Relaxed structures: HfOI2

In HfOI2 at 0.5 GPa, every I atom was replaced by Cl or Br. Each began in the structure of HfOI2, and the atoms and the lattice relaxed at 0.5 GPa within its symmetry.

HfOI2 (R3m), at 0.5 GPa, relaxed in rev-vdW-DF2 (Quantum ESPRESSO):
{"group": "R3m", "cell": {"a": 3.707, "c": 23.87}, "sites": [["Hf", "3a", 0, 0, 0.9999], ["I", "3a", 0, 0, 0.2391], ["I", "3a", 0, 0, 0.4274], ["O", "3a", 0, 0, 0.6666]]}

HfOI2 (R3m), at 0.5 GPa, relaxed in vdW-DF3-opt2 (Quantum ESPRESSO):
{"group": "R3m", "cell": {"a": 3.697, "c": 23.692}, "sites": [["Hf", "3a", 0, 0, 0.9999], ["I", "3a", 0, 0, 0.2384], ["I", "3a", 0, 0, 0.4281], ["O", "3a", 0, 0, 0.6666]]}

HfOCl2 (R3m), at 0.5 GPa, relaxed in HSE06+D3 (VASP):
{"group": "R3m", "cell": {"a": 3.527, "c": 20.363}, "sites": [["Cl", "3a", 0, 0, 0.2422], ["Cl", "3a", 0, 0, 0.4244], ["Hf", "3a", 0, 0, 0.9999], ["O", "3a", 0, 0, 0.6666]]}

HfOCl2 (R3m), at 0.5 GPa, relaxed in rev-vdW-DF2 (Quantum ESPRESSO):
{"group": "R3m", "cell": {"a": 3.555, "c": 20.062}, "sites": [["Cl", "3a", 0, 0, 0.5734], ["Cl", "3a", 0, 0, 0.76], ["Hf", "3a", 0, 0, 0.0001], ["O", "3a", 0, 0, 0.3334]]}

HfOCl2 (R3m), at 0.5 GPa, relaxed in r2SCAN+D3(BJ) (VASP):
{"group": "R3m", "cell": {"a": 3.53, "c": 20.022}, "sites": [["Cl", "3a", 0, 0, 0.5737], ["Cl", "3a", 0, 0, 0.7598], ["Hf", "3a", 0, 0, 0.0001], ["O", "3a", 0, 0, 0.3334]]}

HfOCl2 (R3m), at 0.5 GPa, relaxed in vdW-DF3-opt2 (Quantum ESPRESSO):
{"group": "R3m", "cell": {"a": 3.544, "c": 19.945}, "sites": [["Cl", "3a", 0, 0, 0.5729], ["Cl", "3a", 0, 0, 0.7606], ["Hf", "3a", 0, 0, 0.0001], ["O", "3a", 0, 0, 0.3334]]}

HfOCl2 (R3m), at 0.5 GPa, relaxed in LDA (SIESTA):
{"group": "R3m", "cell": {"a": 3.504, "c": 19.277}, "sites": [["Cl", "3a", 0, 0, 0.5717], ["Cl", "3a", 0, 0, 0.7618], ["Hf", "3a", 0, 0, 0.0001], ["O", "3a", 0, 0, 0.3334]]}

HfOBr2 (R3m), at 0.5 GPa, relaxed in HSE06+D3 (VASP):
{"group": "R3m", "cell": {"a": 3.575, "c": 22.011}, "sites": [["Br", "3a", 0, 0, 0.2414], ["Br", "3a", 0, 0, 0.4251], ["Hf", "3a", 0, 0, 0.9999], ["O", "3a", 0, 0, 0.6666]]}

HfOBr2 (R3m), at 0.5 GPa, relaxed in rev-vdW-DF2 (Quantum ESPRESSO):
{"group": "R3m", "cell": {"a": 3.603, "c": 21.733}, "sites": [["Br", "3a", 0, 0, 0.5728], ["Br", "3a", 0, 0, 0.7607], ["Hf", "3a", 0, 0, 0.0001], ["O", "3a", 0, 0, 0.3334]]}

HfOBr2 (R3m), at 0.5 GPa, relaxed in r2SCAN+D3(BJ) (VASP):
{"group": "R3m", "cell": {"a": 3.581, "c": 21.682}, "sites": [["Br", "3a", 0, 0, 0.5731], ["Br", "3a", 0, 0, 0.7604], ["Hf", "3a", 0, 0, 0.0001], ["O", "3a", 0, 0, 0.3334]]}

HfOBr2 (R3m), at 0.5 GPa, relaxed in vdW-DF3-opt2 (Quantum ESPRESSO):
{"group": "R3m", "cell": {"a": 3.593, "c": 21.615}, "sites": [["Br", "3a", 0, 0, 0.5723], ["Br", "3a", 0, 0, 0.7612], ["Hf", "3a", 0, 0, 0.0001], ["O", "3a", 0, 0, 0.3334]]}

HfOBr2 (R3m), at 0.5 GPa, relaxed in LDA (SIESTA):
{"group": "R3m", "cell": {"a": 3.547, "c": 20.973}, "sites": [["Br", "3a", 0, 0, 0.5716], ["Br", "3a", 0, 0, 0.7619], ["Hf", "3a", 0, 0, 0.0001], ["O", "3a", 0, 0, 0.3334]]}
